Relaxed structures from a DFT study of interstitial H in amorphous In-Ga oxide (In:Ga = 1:1)

They can include metastable forms and reference structures, such as a clean host or a free molecule. Learned potentials proposed many of the starting structures, and made any amorphous part.

A periodic cell (Ga36HIn36O108, charge +1), relaxed in HSE06:
181
Lattice="13.1634 0 0 0 13.1634 0 0 0 13.1634" pbc="T T T"
In 8.752 6.925 0.114
O 11.753 3.17 0.421
O 11.821 10.748 0.353
In 0.708 10.154 0.472
Ga 8.561 12.163 0.491
Ga 2.111 0.479 0.608
O 2.584 9.205 0.671
O 6.711 12.564 0.809
O 10.362 8.19 0.886
O 6.164 2.753 0.981
O 10.378 5.58 0.999
O 10.16 0.105 1.054
O 3.905 0.783 1.147
O 1.516 12.041 1.117
O 1.134 1.913 1.244
O 9.314 2.846 1.45
Ga 5.224 5.515 1.644
Ga 4.437 2.439 1.74
In 2.646 7.39 1.714
Ga 5.926 8.593 1.685
In 4.831 12.014 1.685
O 3.882 4.228 1.838
O 7.615 7.744 1.831
O 9.141 11.112 1.88
Ga 10.843 3.841 1.987
O 4.725 7.224 2.036
Ga 11.153 6.779 2.211
In 11.255 11.584 2.251
Ga 9.735 1.096 2.541
In 9.095 9.231 2.503
O 5.617 10.206 2.505
O 6.768 5.2 2.591
O 1.759 5.733 2.629
O 0.315 10.207 2.627
In 7.698 3.303 2.803
O 7.951 1.214 2.89
O 12.782 12.784 2.901
O 11.819 5.106 2.99
Ga 1.252 11.857 3.011
In 0.128 1.613 3.082
O 11.177 2.254 3.118
O 3.194 11.523 3.112
Ga 2.625 4.148 3.244
O 12.632 7.499 3.262
Ga 8.073 6.333 3.409
O 9.757 7.383 3.401
O 3.955 2.281 3.5
Ga 0.241 5.736 3.636
O 2.404 8.399 3.574
O 0.996 3.436 3.775
O 9.105 4.761 3.776
O 10.692 10.098 3.837
O 5.509 12.656 3.83
Ga 0.628 8.956 3.946
O 10.22 12.976 3.931
O 7.644 9.517 4.052
Ga 3.213 9.993 4.128
Ga 6.28 10.844 4.207
O 1.725 0.256 4.25
In 3.747 0.356 4.558
O 6.582 2.822 4.563
In 7.169 0.671 4.701
O 3.575 4.604 4.743
In 10.976 8.295 5.016
O 1.591 10.419 4.985
Ga 4.844 3.283 5.069
O 7.471 7.025 5.064
O 4.762 9.954 5.133
In 10.821 1.463 5.178
O 12.813 1.527 5.243
In 9.601 11.402 5.205
O 7.573 11.825 5.217
O 0.786 5.574 5.426
Ga 9.946 4.957 5.476
O 8.91 1.786 5.68
O 12.943 8.598 5.688
Ga 7.974 8.732 5.658
In 0.319 3.462 5.846
O 11.041 6.415 5.922
Ga 1.053 0.408 6.038
O 4.425 1.742 5.992
O 11.167 3.6 5.98
O 4.741 6.931 6.097
O 9.589 9.399 6.216
In 2.973 5.803 6.314
Ga 6.68 5.98 6.396
O 5.684 4.39 6.49
O 8.394 4.956 6.499
Ga 4.957 8.665 6.47
O 13.049 12.307 6.628
In 7.442 3.132 6.741
In 0.432 10.32 6.739
O 6.981 0.972 6.814
O 2.855 12.789 6.805
O 1.505 2.049 6.88
O 6.728 9.09 6.938
O 10.13 12.781 6.882
In 12.902 6.562 7.036
Ga 8.869 0.856 7.481
O 1.767 6.926 7.64
In 3.352 1.571 7.723
O 13.107 4.373 7.818
O 3.169 4.382 7.873
O 4.134 9.261 7.994
O 5.559 11.577 8.031
In 11.188 3.436 8.125
In 3.364 11.231 8.13
Ga 6.269 0.07 8.227
O 9.227 2.584 8.181
O 6.485 6.433 8.18
O 12 10.318 8.252
In 11.787 12.554 8.273
Ga 6.699 10.198 8.438
O 1.541 10.233 8.462
O 11.741 1.521 8.712
In 5.071 4.948 8.671
O 6.74 3.408 8.814
O 12.29 7.449 8.81
O 5.043 1.183 8.941
O 7.913 0.318 9.046
O 9.488 7.839 9.008
In 10.194 9.788 9.09
O 8.314 10.604 9.117
In 1.419 3.696 9.16
O 10.399 4.957 9.284
Ga 2.176 6.713 9.407
O 2.502 1.994 9.563
Ga 10.82 6.708 9.612
O 4.033 6.74 9.711
In 7.647 7.276 9.704
Ga 4.459 8.511 9.677
O 6.28 8.928 9.791
In 0.155 9.33 9.796
O 0.2 12.911 9.752
In 8.629 3.664 9.898
O 10.532 11.901 9.942
O 3.268 12.194 10.001
Ga 5.744 2.451 10.091
Ga 12.56 1.326 10.366
O 4.594 3.858 10.438
O 1.898 5.229 10.448
O 7.648 5.392 10.513
O 1.267 7.79 10.598
In 8.509 12.259 10.555
Ga 1.586 12.261 10.74
O 0.141 2.913 10.795
O 11.429 9.468 10.939
O 3.722 9.591 10.877
O 6.326 11.659 10.897
Ga 4.645 12.259 11.248
Ga 3.123 1.835 11.261
O 10.037 3.245 11.376
O 4.846 1.018 11.534
O 6.985 2.732 11.49
H 7.912 5.417 11.478
O 10.79 6.796 11.521
O 0.647 10.841 11.467
O 8.017 8.005 11.7
In 7.006 9.807 11.742
In 11.719 11.634 11.661
O 11.714 0.577 11.82
In 3.532 5.031 11.843
O 1.991 0.497 11.931
O 8.514 0.484 12.236
In 11.092 4.816 12.248
Ga 0.91 6.797 12.158
O 8.706 10.948 12.222
O 2.731 3.17 12.459
O 13.122 5.264 12.527
Ga 11.379 8.414 12.475
Ga 6.667 4.071 12.741
Ga 3.867 9.69 12.652
In 6.582 1.083 12.837
In 10.241 1.727 12.785
In 0.622 3.281 12.845
O 8.152 5.034 12.916
O 4.113 11.532 12.873
O 5.322 5.284 12.96
O 2.544 6.483 12.964
O 13.111 8.149 13.057
O 5.589 9.076 13.098

A periodic cell (Ga36HIn36O108, charge +1), relaxed in r2SCAN:
181
Lattice="13.1634 0 0 0 13.1634 0 0 0 13.1634" pbc="T T T"
In 8.661 6.803 0.152
O 11.748 10.6 0.296
O 11.746 3.197 0.406
In 0.726 10.122 0.463
Ga 8.563 12.155 0.505
Ga 2.104 0.431 0.601
O 7.513 5.125 0.64
O 2.624 9.215 0.729
O 6.718 12.578 0.733
O 10.33 8.141 0.92
O 10.263 5.536 0.951
O 10.208 0.029 1.084
O 1.442 12.018 1.116
O 3.86 0.755 1.175
O 1.11 1.866 1.233
O 6.12 2.688 1.153
O 9.302 2.787 1.345
Ga 5.504 5.43 1.47
Ga 4.388 2.446 1.714
O 3.941 4.271 1.732
In 2.751 7.328 1.689
Ga 5.918 8.575 1.692
In 4.863 12.021 1.678
O 4.814 7.131 1.916
O 7.592 7.725 1.907
O 9.11 11.081 1.901
Ga 10.753 3.812 2.017
Ga 11.102 6.773 2.196
In 11.265 11.492 2.257
O 1.76 5.712 2.546
In 9.052 9.19 2.532
O 5.643 10.194 2.535
Ga 9.729 1.039 2.561
O 0.248 10.171 2.601
In 7.596 3.327 2.657
O 7.956 1.208 2.856
O 11.805 5.103 2.886
O 12.753 12.744 2.938
O 6.54 5.181 3.03
Ga 1.23 11.818 3.041
In 0.13 1.594 3.079
O 11.147 2.228 3.103
O 3.185 11.507 3.081
Ga 2.678 4.154 3.16
O 12.613 7.463 3.258
O 9.732 7.334 3.431
O 3.841 2.348 3.476
Ga 7.996 6.29 3.465
Ga 0.251 5.675 3.563
O 2.422 8.364 3.57
O 0.976 3.485 3.708
O 9.134 4.709 3.689
O 5.5 12.657 3.81
Ga 0.622 8.899 3.899
O 10.667 10.059 3.866
O 10.199 12.932 3.947
Ga 3.215 9.978 4.099
O 1.713 0.264 4.237
O 7.685 9.536 4.156
Ga 6.279 10.832 4.244
In 3.739 0.386 4.533
O 6.567 2.781 4.542
In 7.161 0.675 4.672
O 3.567 4.651 4.697
O 1.554 10.443 4.903
Ga 4.844 3.333 5.003
In 10.969 8.261 5.016
In 10.823 1.405 5.192
O 12.822 1.527 5.223
O 7.525 7.027 5.163
O 4.744 9.945 5.156
In 9.562 11.37 5.224
O 7.535 11.841 5.268
Ga 9.929 4.924 5.413
O 0.781 5.59 5.379
O 8.904 1.773 5.687
O 12.958 8.568 5.679
In 0.328 3.48 5.791
Ga 8 8.725 5.76
O 11.168 3.576 5.904
O 11.013 6.379 5.916
Ga 1.064 0.414 6.045
O 4.412 1.794 5.956
O 4.776 6.911 6.223
In 2.955 5.803 6.278
O 9.625 9.4 6.331
O 5.668 4.401 6.484
O 8.411 4.907 6.494
Ga 6.699 5.981 6.464
Ga 4.951 8.672 6.508
O 13.03 12.317 6.592
In 7.395 3.107 6.671
In 0.43 10.324 6.697
O 6.95 0.968 6.809
O 2.847 12.829 6.795
O 1.459 2.073 6.905
O 10.119 12.792 6.881
In 12.891 6.575 6.995
O 6.721 9.068 7.01
Ga 8.837 0.856 7.482
O 1.762 6.926 7.614
In 3.354 1.67 7.704
O 3.125 4.291 7.809
O 13.072 4.404 7.773
In 11.18 3.431 8.032
O 4.133 9.266 8.037
O 5.547 11.561 8.023
In 3.361 11.257 8.133
Ga 6.237 0.061 8.219
O 9.242 2.575 8.201
O 11.989 10.322 8.212
O 6.572 6.305 8.306
In 11.784 12.557 8.257
O 1.532 10.25 8.44
Ga 6.661 10.176 8.516
In 5.002 4.908 8.634
O 11.777 1.539 8.727
O 6.722 3.419 8.804
O 12.246 7.48 8.763
O 5.019 1.19 8.936
O 9.425 7.782 9.041
In 10.153 9.742 8.96
O 7.875 0.346 9.054
In 1.358 3.663 9.11
O 8.297 10.597 9.144
O 10.406 4.942 9.279
Ga 2.139 6.707 9.386
O 2.418 1.947 9.568
Ga 10.82 6.717 9.623
O 4.006 6.701 9.672
Ga 4.433 8.482 9.714
O 0.257 12.869 9.715
In 8.575 3.807 9.774
In 0.12 9.337 9.764
In 7.631 7.193 9.878
O 6.264 8.883 9.866
O 10.526 11.937 9.902
O 3.316 12.187 10.031
Ga 5.775 2.414 10.117
Ga 12.67 1.272 10.346
O 4.553 3.784 10.396
O 1.847 5.199 10.388
O 1.224 7.786 10.566
In 8.517 12.288 10.552
O 13.16 2.964 10.8
H 10.884 3.057 10.757
Ga 1.625 12.22 10.754
O 7.864 5.384 10.937
O 3.633 9.531 10.899
O 11.384 9.472 10.893
O 6.342 11.642 10.855
Ga 3.155 1.832 11.233
O 10.122 3.261 11.328
Ga 4.702 12.307 11.284
O 4.912 1.066 11.548
O 7.06 2.831 11.477
O 10.854 6.823 11.519
O 0.639 10.825 11.47
In 11.682 11.601 11.631
O 11.769 0.564 11.813
In 3.459 5.017 11.8
O 8.053 8.024 11.8
In 7.04 9.834 11.774
O 1.993 0.496 11.918
O 8.568 0.536 12.247
Ga 6.804 4.539 12.218
Ga 0.915 6.867 12.173
O 8.765 10.976 12.215
In 11.24 4.937 12.328
O 2.71 3.143 12.441
Ga 11.341 8.558 12.538
O 0.077 5.281 12.616
O 5.254 5.355 12.729
Ga 3.869 9.69 12.661
In 6.687 1.26 12.934
In 10.318 1.666 12.863
In 0.637 3.245 12.86
O 2.572 6.565 12.888
O 4.101 11.546 12.866
O 13.084 8.168 13.064
O 5.607 9.124 13.111

A periodic cell (Ga36HIn36O108, charge +1), relaxed in HSE06:
181
Lattice="13.1634 0 0 0 13.1634 0 0 0 13.1634" pbc="T T T"
In 8.634 6.835 0.172
O 11.797 10.7 0.346
O 11.723 3.199 0.391
In 0.71 10.119 0.481
Ga 8.534 12.171 0.515
Ga 2.093 0.446 0.6
O 7.485 5.169 0.589
O 2.6 9.191 0.687
O 6.706 12.628 0.757
O 10.242 5.554 0.941
O 10.34 8.142 0.89
O 10.171 0.058 1.085
O 1.479 12.012 1.102
O 3.842 0.768 1.196
O 1.073 1.865 1.21
O 6.133 2.675 1.188
O 9.297 2.804 1.37
Ga 5.516 5.426 1.455
In 2.764 7.328 1.684
Ga 5.918 8.588 1.681
In 4.853 12.037 1.677
Ga 4.408 2.44 1.754
O 3.955 4.259 1.769
O 4.825 7.132 1.893
O 7.599 7.759 1.893
O 9.113 11.093 1.891
Ga 10.756 3.823 2.011
Ga 11.099 6.789 2.182
In 11.256 11.537 2.26
In 9.051 9.216 2.534
O 5.634 10.213 2.508
Ga 9.732 1.061 2.567
O 1.772 5.729 2.575
O 0.293 10.184 2.628
In 7.596 3.322 2.695
O 11.827 5.123 2.835
O 7.975 1.234 2.91
O 12.776 12.765 2.902
O 6.58 5.186 2.999
Ga 1.246 11.832 3.007
In 0.136 1.6 3.079
O 11.159 2.245 3.098
O 3.184 11.504 3.094
Ga 2.682 4.173 3.18
O 12.611 7.483 3.256
O 9.733 7.356 3.409
O 3.862 2.334 3.508
Ga 8.016 6.294 3.475
O 2.432 8.373 3.548
Ga 0.244 5.711 3.562
O 1.001 3.458 3.714
O 9.148 4.724 3.71
O 10.665 10.081 3.843
O 5.49 12.661 3.824
Ga 0.641 8.91 3.921
O 10.229 12.955 3.95
O 7.639 9.504 4.119
Ga 3.216 9.977 4.11
Ga 6.275 10.831 4.218
O 1.717 0.238 4.257
In 3.736 0.392 4.531
O 6.559 2.774 4.575
In 7.155 0.666 4.688
O 3.556 4.631 4.732
Ga 4.83 3.311 5.044
In 10.967 8.276 4.999
O 1.587 10.385 4.968
O 4.759 9.935 5.137
In 10.824 1.45 5.171
O 12.819 1.525 5.226
O 7.545 7.014 5.172
In 9.59 11.39 5.223
O 7.564 11.83 5.208
Ga 9.93 4.932 5.435
O 0.761 5.574 5.371
O 8.918 1.756 5.71
O 12.936 8.58 5.678
Ga 7.989 8.735 5.73
In 0.36 3.464 5.789
O 11.17 3.583 5.912
O 11.012 6.393 5.901
Ga 1.051 0.394 6.048
O 4.398 1.766 5.982
O 4.778 6.922 6.216
In 2.966 5.821 6.286
O 9.616 9.404 6.26
O 5.672 4.398 6.495
O 8.406 4.888 6.5
Ga 6.709 5.971 6.467
Ga 4.964 8.679 6.501
O 13.033 12.293 6.618
In 7.394 3.092 6.677
In 0.431 10.305 6.723
O 6.963 0.95 6.816
O 2.836 12.792 6.835
O 1.481 2.047 6.888
O 10.114 12.755 6.903
In 12.886 6.564 6.978
O 6.73 9.08 7
Ga 8.854 0.844 7.487
O 1.746 6.927 7.596
In 3.343 1.577 7.72
O 3.12 4.352 7.82
O 13.085 4.365 7.764
In 11.192 3.403 8.028
O 4.139 9.269 8.026
O 5.559 11.556 8.042
Ga 6.253 0.053 8.232
O 9.251 2.561 8.21
In 3.363 11.235 8.158
O 6.572 6.309 8.3
O 11.985 10.304 8.25
In 11.776 12.532 8.271
O 1.53 10.234 8.456
Ga 6.68 10.174 8.513
In 5.003 4.922 8.626
O 11.758 1.511 8.723
O 6.728 3.41 8.793
O 12.26 7.444 8.751
O 5.035 1.181 8.944
O 7.897 0.314 9.049
In 1.383 3.672 9.103
O 9.443 7.794 9.058
In 10.168 9.753 9.063
O 10.399 4.925 9.236
O 8.304 10.579 9.178
Ga 2.134 6.708 9.368
O 2.446 1.969 9.562
O 3.994 6.72 9.644
Ga 10.825 6.689 9.581
In 8.575 3.814 9.745
Ga 4.439 8.486 9.702
O 0.245 12.871 9.728
In 0.132 9.338 9.785
In 7.641 7.2 9.861
O 6.27 8.876 9.852
O 10.533 11.914 9.946
O 3.307 12.181 10.04
Ga 5.764 2.433 10.106
Ga 12.644 1.269 10.343
O 4.569 3.819 10.383
O 1.849 5.206 10.378
O 1.215 7.773 10.56
In 8.513 12.288 10.57
O 0.006 2.947 10.781
H 10.862 3.07 10.759
Ga 1.615 12.219 10.756
O 7.833 5.381 10.88
O 3.653 9.531 10.894
O 11.395 9.467 10.926
O 6.336 11.64 10.865
Ga 3.144 1.818 11.238
O 10.108 3.286 11.327
Ga 4.7 12.309 11.288
O 7.029 2.842 11.478
O 10.868 6.79 11.48
O 0.631 10.826 11.469
O 4.897 1.067 11.553
In 11.698 11.613 11.667
O 11.736 0.58 11.807
In 3.438 5.004 11.793
O 8.052 8.02 11.787
In 7.031 9.827 11.761
O 1.991 0.488 11.918
O 8.549 0.554 12.245
Ga 6.784 4.566 12.175
Ga 0.915 6.855 12.169
O 8.72 10.99 12.231
In 11.222 4.934 12.344
O 2.681 3.143 12.415
Ga 11.336 8.445 12.483
O 0.058 5.269 12.59
O 5.22 5.321 12.727
Ga 3.868 9.697 12.656
In 0.615 3.24 12.836
In 6.673 1.284 12.928
In 10.291 1.677 12.86
O 2.551 6.53 12.905
O 4.116 11.545 12.872
O 13.075 8.161 13.049
O 5.605 9.126 13.1

A periodic cell (Ga36HIn36O108, charge +1), relaxed in r2SCAN:
181
Lattice="13.1634 0 0 0 13.1634 0 0 0 13.1634" pbc="T T T"
In 8.694 6.768 0.141
O 11.794 3.156 0.412
O 11.779 10.725 0.364
In 0.698 10.13 0.467
Ga 2.136 0.439 0.606
O 7.523 5.126 0.665
O 2.597 9.206 0.725
Ga 8.516 12.057 0.652
O 6.74 12.601 0.731
O 9.977 0.089 0.939
O 10.33 5.52 0.892
O 10.34 8.136 0.899
O 1.518 12.007 1.117
O 3.915 0.762 1.16
O 1.181 1.891 1.248
O 6.103 2.711 1.213
O 9.315 2.806 1.38
Ga 5.492 5.432 1.499
In 2.742 7.324 1.692
Ga 5.935 8.563 1.702
In 4.849 12.006 1.711
Ga 4.371 2.458 1.768
O 3.924 4.279 1.764
O 4.807 7.142 1.935
O 7.606 7.714 1.924
Ga 10.808 3.818 1.958
O 9.147 11.052 2.003
Ga 11.124 6.753 2.161
In 11.303 11.489 2.316
Ga 9.708 1.08 2.498
O 5.742 10.214 2.519
O 1.753 5.715 2.562
In 9.085 9.143 2.555
O 0.269 10.188 2.633
In 7.615 3.351 2.681
O 7.941 1.217 2.862
O 11.804 5.097 2.903
O 12.793 12.774 2.885
Ga 1.267 11.83 3.023
In 0.155 1.613 3.066
O 11.172 2.216 3.066
O 6.531 5.195 3.051
O 3.21 11.464 3.09
Ga 2.672 4.167 3.192
O 12.62 7.468 3.256
O 9.765 7.317 3.429
O 3.834 2.34 3.519
Ga 7.997 6.295 3.481
Ga 0.245 5.684 3.581
O 2.431 8.349 3.578
O 0.978 3.491 3.728
O 9.117 4.73 3.723
O 5.502 12.656 3.818
Ga 0.638 8.896 3.915
O 10.705 10.053 3.908
O 10.221 12.929 3.868
Ga 3.228 9.951 4.127
O 1.737 0.241 4.227
O 7.751 9.555 4.197
Ga 6.314 10.832 4.254
In 3.756 0.378 4.592
O 6.591 2.808 4.564
In 7.158 0.702 4.68
O 3.586 4.657 4.716
O 1.594 10.412 4.945
Ga 4.87 3.348 5.025
In 10.993 8.246 5.022
In 10.834 1.418 5.135
O 4.782 9.921 5.142
O 12.832 1.514 5.207
O 7.534 7.045 5.177
In 9.567 11.381 5.199
O 7.548 11.867 5.269
Ga 9.944 4.923 5.425
O 0.786 5.587 5.391
O 8.93 1.76 5.673
O 12.976 8.555 5.687
In 0.319 3.473 5.805
Ga 8.028 8.729 5.801
O 11.179 3.573 5.917
O 11.025 6.376 5.933
Ga 1.072 0.409 6.031
O 4.46 1.803 5.977
O 4.77 6.908 6.238
In 2.951 5.803 6.29
O 9.657 9.399 6.379
O 5.694 4.405 6.516
O 8.431 4.926 6.516
Ga 6.731 5.982 6.478
Ga 4.968 8.663 6.515
O 13.062 12.301 6.591
In 7.433 3.12 6.722
In 0.453 10.305 6.713
O 6.973 0.993 6.811
O 2.881 12.842 6.771
O 1.477 2.065 6.881
O 10.133 12.763 6.862
In 12.901 6.567 7.008
O 6.728 9.081 7.022
Ga 8.874 0.853 7.463
O 1.766 6.931 7.627
In 3.37 1.716 7.7
O 3.137 4.285 7.814
O 13.084 4.396 7.79
O 4.169 9.294 8.046
O 5.549 11.59 8.023
In 11.19 3.417 8.067
In 3.363 11.277 8.125
Ga 6.251 0.087 8.212
O 9.241 2.579 8.186
O 12.016 10.323 8.212
In 11.805 12.551 8.248
O 6.572 6.349 8.305
Ga 6.623 10.179 8.533
O 1.549 10.253 8.461
In 5.015 4.95 8.633
O 11.78 1.519 8.689
O 12.243 7.517 8.747
In 10.155 9.713 8.834
O 5.045 1.226 8.933
O 6.786 3.462 8.858
O 7.905 0.321 9.03
O 9.415 7.774 9.013
In 1.364 3.658 9.138
O 8.291 10.535 9.131
O 10.44 4.967 9.267
Ga 2.131 6.716 9.401
O 2.445 1.944 9.557
Ga 10.825 6.736 9.595
O 3.997 6.721 9.682
Ga 4.421 8.498 9.726
O 0.225 12.895 9.734
In 8.668 3.836 9.828
In 0.118 9.356 9.791
In 7.634 7.212 9.892
O 6.254 8.881 9.892
O 10.527 11.899 9.88
O 3.294 12.191 10.028
Ga 5.766 2.469 10.101
Ga 12.585 1.301 10.355
O 4.549 3.832 10.376
O 1.85 5.208 10.4
In 8.519 12.197 10.479
O 1.209 7.786 10.58
Ga 1.595 12.235 10.748
O 0.068 2.934 10.806
O 6.332 11.607 10.831
O 7.825 5.416 10.947
O 11.368 9.468 10.912
O 3.637 9.557 10.914
Ga 3.137 1.81 11.233
H 8.271 1.519 11.288
Ga 4.686 12.271 11.267
O 9.949 3.302 11.42
O 4.88 1.026 11.54
O 6.943 2.827 11.549
O 10.843 6.789 11.486
O 0.625 10.828 11.471
In 11.65 11.589 11.647
O 11.713 0.552 11.806
In 3.467 5.024 11.804
O 8.099 8.057 11.818
In 7.026 9.826 11.793
O 1.992 0.484 11.93
O 8.458 0.778 11.887
Ga 6.808 4.56 12.241
In 11.194 4.802 12.159
Ga 0.885 6.841 12.176
O 8.717 11.073 12.261
O 2.736 3.139 12.436
Ga 11.323 8.419 12.462
O 0.01 5.266 12.566
Ga 3.86 9.685 12.681
In 10.316 1.76 12.79
O 5.249 5.361 12.763
In 0.661 3.263 12.861
O 2.536 6.536 12.907
O 4.147 11.532 12.885
In 6.514 1.263 12.985
O 13.064 8.165 13.061
O 5.599 9.099 13.122

A periodic cell (Ga36HIn36O108, charge +1), relaxed in HSE06:
181
Lattice="13.1634 0 0 0 13.1634 0 0 0 13.1634" pbc="T T T"
In 8.669 6.812 0.164
O 11.767 3.171 0.395
O 11.82 10.789 0.385
In 0.699 10.126 0.477
Ga 2.123 0.453 0.601
O 7.49 5.181 0.609
O 2.585 9.184 0.689
Ga 8.493 12.074 0.661
O 6.73 12.645 0.76
O 9.939 0.125 0.924
O 10.304 5.545 0.894
O 10.347 8.144 0.885
O 1.54 12.005 1.1
O 3.892 0.774 1.186
O 1.134 1.887 1.216
O 6.118 2.691 1.253
O 9.306 2.829 1.404
Ga 5.511 5.424 1.48
In 2.756 7.32 1.685
Ga 5.935 8.574 1.694
In 4.833 12.02 1.712
Ga 4.395 2.448 1.819
O 3.943 4.261 1.804
O 4.821 7.137 1.909
O 7.614 7.745 1.911
Ga 10.804 3.832 1.954
O 9.173 11.06 1.978
Ga 11.119 6.77 2.159
In 11.315 11.502 2.33
Ga 9.716 1.088 2.495
O 5.72 10.229 2.495
O 1.767 5.73 2.591
In 9.08 9.169 2.565
O 0.292 10.204 2.648
In 7.618 3.34 2.726
O 7.971 1.239 2.918
O 11.825 5.114 2.861
O 12.813 12.79 2.856
O 6.573 5.194 3.02
Ga 1.281 11.844 2.993
In 0.158 1.62 3.059
O 11.184 2.226 3.052
O 3.204 11.458 3.093
Ga 2.678 4.188 3.212
O 12.62 7.483 3.251
O 9.763 7.338 3.418
Ga 8.017 6.296 3.491
O 2.43 8.36 3.547
O 3.859 2.318 3.56
Ga 0.241 5.717 3.578
O 1.005 3.464 3.731
O 9.132 4.739 3.744
O 5.49 12.657 3.837
Ga 0.647 8.908 3.928
O 10.702 10.069 3.89
O 10.251 12.944 3.87
Ga 3.224 9.949 4.131
O 1.745 0.215 4.245
O 7.688 9.515 4.154
Ga 6.303 10.828 4.231
In 3.755 0.38 4.606
O 6.585 2.795 4.601
In 7.159 0.687 4.698
O 3.576 4.634 4.751
In 10.982 8.262 5.023
O 1.614 10.359 4.995
In 10.834 1.468 5.103
Ga 4.856 3.323 5.07
O 4.786 9.912 5.126
O 12.828 1.513 5.203
O 7.549 7.029 5.185
In 9.599 11.398 5.212
O 7.578 11.849 5.208
Ga 9.948 4.93 5.446
O 0.771 5.573 5.383
O 8.946 1.735 5.696
O 12.952 8.566 5.684
In 0.353 3.458 5.8
Ga 8.012 8.737 5.767
O 11.185 3.577 5.918
O 11.028 6.386 5.922
Ga 1.052 0.391 6.024
O 4.448 1.776 6.014
O 4.767 6.917 6.228
In 2.956 5.824 6.294
O 9.639 9.402 6.302
O 5.699 4.4 6.531
O 8.428 4.901 6.519
Ga 6.746 5.966 6.481
Ga 4.975 8.668 6.506
O 13.065 12.279 6.615
In 7.434 3.101 6.732
In 0.45 10.286 6.733
O 6.988 0.973 6.819
O 2.88 12.801 6.801
O 1.499 2.034 6.859
O 10.126 12.72 6.894
In 12.897 6.555 6.995
O 6.732 9.092 7.009
Ga 8.893 0.841 7.471
O 1.748 6.939 7.609
In 3.356 1.603 7.72
O 3.125 4.355 7.825
O 13.099 4.358 7.776
O 4.168 9.292 8.034
O 5.565 11.582 8.042
In 11.205 3.392 8.057
In 3.368 11.249 8.143
Ga 6.269 0.077 8.228
O 9.255 2.567 8.19
O 12.009 10.307 8.248
O 6.573 6.353 8.296
In 11.797 12.527 8.26
O 1.546 10.242 8.47
Ga 6.651 10.176 8.525
In 5.01 4.968 8.622
O 11.767 1.492 8.684
O 12.265 7.48 8.746
O 6.802 3.451 8.849
O 5.062 1.213 8.948
O 7.925 0.297 9.027
O 9.438 7.795 9.035
In 10.183 9.737 8.999
In 1.395 3.671 9.126
O 10.434 4.956 9.214
O 8.3 10.528 9.173
Ga 2.13 6.718 9.38
O 2.469 1.963 9.551
Ga 10.833 6.713 9.565
O 3.989 6.74 9.654
Ga 4.43 8.503 9.713
In 8.679 3.844 9.801
In 0.136 9.35 9.802
O 0.205 12.883 9.756
In 7.647 7.219 9.872
O 6.263 8.875 9.872
O 10.529 11.882 9.929
O 3.288 12.187 10.028
Ga 5.761 2.492 10.085
Ga 12.57 1.301 10.347
O 4.561 3.862 10.357
O 1.852 5.218 10.388
In 8.51 12.207 10.504
O 1.213 7.78 10.575
Ga 1.592 12.23 10.747
O 0.089 2.916 10.779
O 6.324 11.609 10.843
O 7.792 5.409 10.883
O 11.384 9.47 10.936
O 3.666 9.562 10.91
Ga 3.127 1.801 11.236
H 8.228 1.544 11.295
Ga 4.68 12.272 11.271
O 9.929 3.333 11.421
O 10.849 6.775 11.458
O 0.626 10.826 11.473
O 4.859 1.022 11.555
O 6.91 2.833 11.552
In 11.687 11.618 11.671
O 11.685 0.577 11.798
In 3.445 5.01 11.797
O 8.09 8.053 11.804
In 7.015 9.82 11.776
O 1.992 0.474 11.926
O 8.433 0.803 11.882
Ga 6.79 4.587 12.194
In 11.164 4.82 12.186
Ga 0.883 6.832 12.168
O 8.667 11.085 12.274
O 2.702 3.141 12.409
Ga 11.325 8.374 12.444
O 13.155 5.259 12.532
Ga 3.865 9.69 12.677
In 10.288 1.783 12.78
In 0.632 3.26 12.83
O 5.214 5.318 12.757
O 2.513 6.501 12.921
O 4.156 11.532 12.891
In 6.489 1.283 12.983
O 13.062 8.164 13.045
O 5.602 9.103 13.113
